Relaxed point defects in OsSi2 (Cmce)

Each is one defect in a periodic cell, named by the atoms that it adds and removes. Nearby atoms may have rearranged, and its site needn't be the most stable one. Unless it was free, the lattice is the bulk crystal's, which may come from another functional.

One interstitial H atom (HOs24Si48, charge -1), loosely relaxed in r2SCAN:
73
Lattice="10.1698 0 0 5.0849 -4.0538 -8.2217 0 8.1076 -8.2217" pbc="T T T"
Si 8.864 4.481 -14.61
Si 11.476 4.522 -14.611
Si 6.38 4.484 -14.191
Si 13.943 4.502 -14.172
Os 10.159 2.52 -13.846
Si 6.375 2.258 -12.807
Si 13.95 2.251 -12.817
Os 7.271 0 -12.329
Os 13.05 0.009 -12.34
Os 12.363 4.027 -12.326
Os 7.977 4.056 -12.342
Si 8.868 1.807 -11.867
Si 11.46 1.806 -11.862
Si 3.804 5.854 -11.87
Si 6.406 5.859 -11.849
Os 10.182 5.603 -10.86
Os 5.075 1.539 -10.834
Si 8.866 -0.414 -10.483
Si 11.451 -0.414 -10.492
Si 3.785 3.634 -10.484
Si 6.375 3.635 -10.498
Si 6.356 -0.414 -10.066
Si 13.951 -0.428 -10.055
Si 8.882 3.643 -10.083
Si 11.455 3.645 -10.08
Os 5.069 -2.507 -9.713
Os 10.164 1.544 -9.727
Os 5.082 5.588 -9.727
Si 8.833 -2.25 -8.714
Si 11.436 -2.254 -8.702
Si 3.768 1.805 -8.699
Si 6.374 1.813 -8.705
Si 1.295 5.863 -8.712
Si 8.878 5.856 -8.713
Os 7.955 0.017 -8.236
Os 12.331 0.017 -8.227
Os 2.884 4.062 -8.225
Os 7.277 4.056 -8.23
Os 7.971 8.08 -8.237
Si 8.862 2.256 -7.754
Si 3.779 6.312 -7.756
Si 6.38 6.308 -7.751
Si 6.355 -1.793 -7.746
Si 11.46 2.264 -7.747
Si 13.839 -1.816 -7.62
Os 10.084 -1.516 -6.753
Os 5.074 2.527 -6.727
Os 10.169 6.57 -6.724
Si 3.799 0.425 -6.381
Si 6.378 0.436 -6.377
Si 1.284 4.486 -6.375
Si 8.873 4.477 -6.378
H 12.716 -2.019 -6.194
Si 8.859 0.435 -5.956
Si 11.44 0.43 -5.964
Si 3.785 4.484 -5.959
Si 6.371 4.483 -5.971
Os 5.151 -1.519 -5.592
Os 10.162 2.525 -5.611
Si 11.545 -1.807 -4.699
Si 8.88 -1.793 -4.603
Si 3.775 2.262 -4.596
Si 6.377 2.257 -4.584
Os 2.902 0.024 -4.122
Os 7.284 0.008 -4.1
Si 1.292 1.807 -3.628
Si 8.865 1.811 -3.63
Os 5.076 1.541 -2.614
Si 1.284 -0.415 -2.289
Si 8.882 -0.415 -2.265
Si 3.786 -0.425 -1.857
Si 6.375 -0.413 -1.853
Os 2.177 -0.004 -0.014
